Relaxed structures: CdSe0.3125Te0.6875/AlSb on CdSe0.6875Te0.3125(110)

Each layer is strained to the substrate's lattice, and an alloy is one quasirandom cell.

Bulk CdSe0.3125Te0.6875, strained in its (110) plane (16 Cd, 5 Se and 11 Te atoms), relaxed in r2SCAN+rVV10:
32
Lattice="8.8303 0 0 0 12.488 0 0 0 9.279" pbc="T T T"
Cd 4.423 0.063 1.157
Se 6.615 4.642 1.192
Se 2.219 4.672 1.2
Cd 8.82 6.104 1.166
Te 2.196 10.885 1.196
Te 6.637 10.889 1.196
Cd 8.823 0.132 1.267
Cd 4.431 6.163 1.257
Cd 2.113 3.164 3.381
Te 4.435 1.626 3.462
Se 8.804 1.623 3.465
Cd 6.71 3.25 3.474
Se 4.43 7.668 3.459
Te 8.817 7.693 3.462
Cd 2.309 9.253 3.482
Cd 6.521 9.281 3.474
Cd 0.004 0.158 5.692
Cd 4.506 6.24 5.698
Cd 4.41 0.095 5.798
Te 2.215 4.637 5.768
Se 6.61 4.629 5.766
Cd 8.733 6.184 5.799
Te 2.196 10.893 5.761
Te 6.634 10.903 5.762
Te 4.438 1.627 8.133
Te 8.81 1.601 8.134
Cd 6.628 3.357 8.123
Te 4.432 7.664 8.135
Te 8.817 7.685 8.141
Cd 2.212 9.37 8.115
Cd 6.622 9.399 8.122
Cd 2.205 3.28 8.226

Bulk AlSb, strained in its (110) plane (AlSb), relaxed in r2SCAN+rVV10:
{"group": "Imm2", "cell": {"a": 4.327, "b": 4.415, "c": 6.244}, "sites": [["Al", "2b", 0, 0.5, 0.2514], ["Sb", "2a", 0, 0, 0.4986]]}

A superlattice of the two layers (32 Al, 32 Cd, 32 Sb, 10 Se and 22 Te atoms), relaxed in r2SCAN:
128
Lattice="8.8303 0 0 0 12.488 0 0 0 35.866" pbc="T T T"
Cd 8.823 6.093 0.934
Cd 4.415 0.019 1.004
Se 2.213 4.533 1.067
Se 6.618 4.52 1.105
Cd 4.425 6.155 1.068
Te 6.634 10.775 1.142
Cd 8.828 0.096 1.155
Te 2.196 10.766 1.178
Cd 2.124 3.001 3.29
Te 4.438 1.449 3.424
Se 8.806 1.47 3.448
Cd 6.703 3.086 3.423
Se 4.436 7.472 3.418
Te 8.811 7.475 3.396
Cd 2.303 9.043 3.435
Cd 6.529 9.091 3.405
Te 2.216 4.46 5.698
Se 6.612 4.466 5.72
Cd 4.502 6.072 5.674
Te 2.194 10.719 5.696
Te 6.634 10.732 5.689
Cd 0.005 12.485 5.667
Cd 8.741 6.02 5.772
Cd 4.407 12.418 5.776
Te 8.811 1.43 8.109
Te 4.437 1.451 8.12
Cd 6.628 3.184 8.076
Te 4.43 7.508 8.102
Te 8.817 7.522 8.116
Cd 2.209 9.217 8.067
Cd 6.623 9.243 8.064
Cd 2.205 3.113 8.171
Se 2.218 4.513 10.425
Se 6.616 4.48 10.424
Cd 8.817 5.955 10.438
Te 2.194 10.717 10.441
Te 6.636 10.713 10.439
Cd 4.424 12.387 10.443
Cd 4.433 6.006 10.506
Cd 8.82 12.454 10.528
Cd 2.121 3.018 12.612
Se 8.806 1.473 12.716
Cd 6.704 3.1 12.711
Se 4.43 7.483 12.729
Cd 2.307 9.07 12.716
Cd 6.524 9.098 12.717
Te 4.435 1.463 12.756
Te 8.817 7.5 12.768
Cd 0.003 12.444 14.909
Te 2.212 4.454 15.031
Se 6.616 4.469 15.014
Cd 4.498 6.066 14.989
Te 2.196 10.705 14.999
Te 6.634 10.712 15.011
Cd 8.743 6.025 15.15
Cd 4.41 12.385 15.083
Te 8.807 1.42 17.373
Cd 6.631 3.255 17.409
Te 4.43 7.637 17.382
Te 4.439 1.442 17.451
Cd 2.2 3.16 17.536
Te 8.818 7.655 17.458
Cd 2.215 9.411 17.509
Cd 6.617 9.438 17.533
Al 4.419 0.084 19.73
Al 8.826 0.088 19.688
Sb 2.208 4.836 19.725
Sb 6.623 4.826 19.69
Al 4.42 6.322 19.7
Al 8.826 6.317 19.742
Sb 2.207 11.085 19.703
Sb 6.623 11.085 19.734
Sb 0.003 1.73 21.807
Sb 4.412 1.732 21.832
Al 6.622 3.261 21.844
Sb 0.001 7.981 21.83
Sb 4.414 7.979 21.806
Al 2.208 3.27 21.868
Al 2.207 9.52 21.854
Al 6.623 9.511 21.871
Al 0 0.146 23.981
Al 4.415 0.144 23.992
Sb 2.208 4.847 24.025
Sb 6.623 4.844 24.006
Al 0 6.386 23.985
Al 4.415 6.388 23.975
Sb 2.208 11.09 24.019
Sb 6.623 11.091 24.026
Sb 4.416 1.73 26.15
Sb -0.001 7.964 26.146
Sb 4.416 7.962 26.147
Sb 0 1.728 26.15
Al 2.208 3.271 26.187
Al 6.623 3.274 26.178
Al 2.208 9.505 26.177
Al 6.623 9.506 26.18
Al 0 0.146 28.315
Al 4.416 0.144 28.303
Al 0 6.387 28.306
Al 4.416 6.389 28.318
Sb 2.208 11.092 28.334
Sb 6.622 11.093 28.334
Sb 2.207 4.844 28.355
Sb 6.623 4.843 28.354
Sb 0 7.982 30.449
Sb 0 1.713 30.487
Sb 4.416 1.715 30.463
Al 2.208 3.254 30.518
Al 6.622 3.256 30.524
Sb 4.416 7.978 30.473
Al 2.208 9.523 30.506
Al 6.623 9.523 30.502
Al 4.416 0.164 32.636
Al 0 6.377 32.577
Al 4.415 6.378 32.617
Al 0 0.162 32.673
Sb 2.206 4.847 32.675
Sb 6.624 4.845 32.691
Sb 2.209 11.103 32.684
Sb 6.622 11.102 32.676
Sb 0.003 7.915 34.728
Al 6.626 9.406 34.744
Sb 0.002 1.758 34.813
Sb 4.414 1.767 34.753
Al 2.208 3.263 34.843
Sb 4.413 7.913 34.787
Al 2.205 9.416 34.762
Al 6.622 3.259 34.869
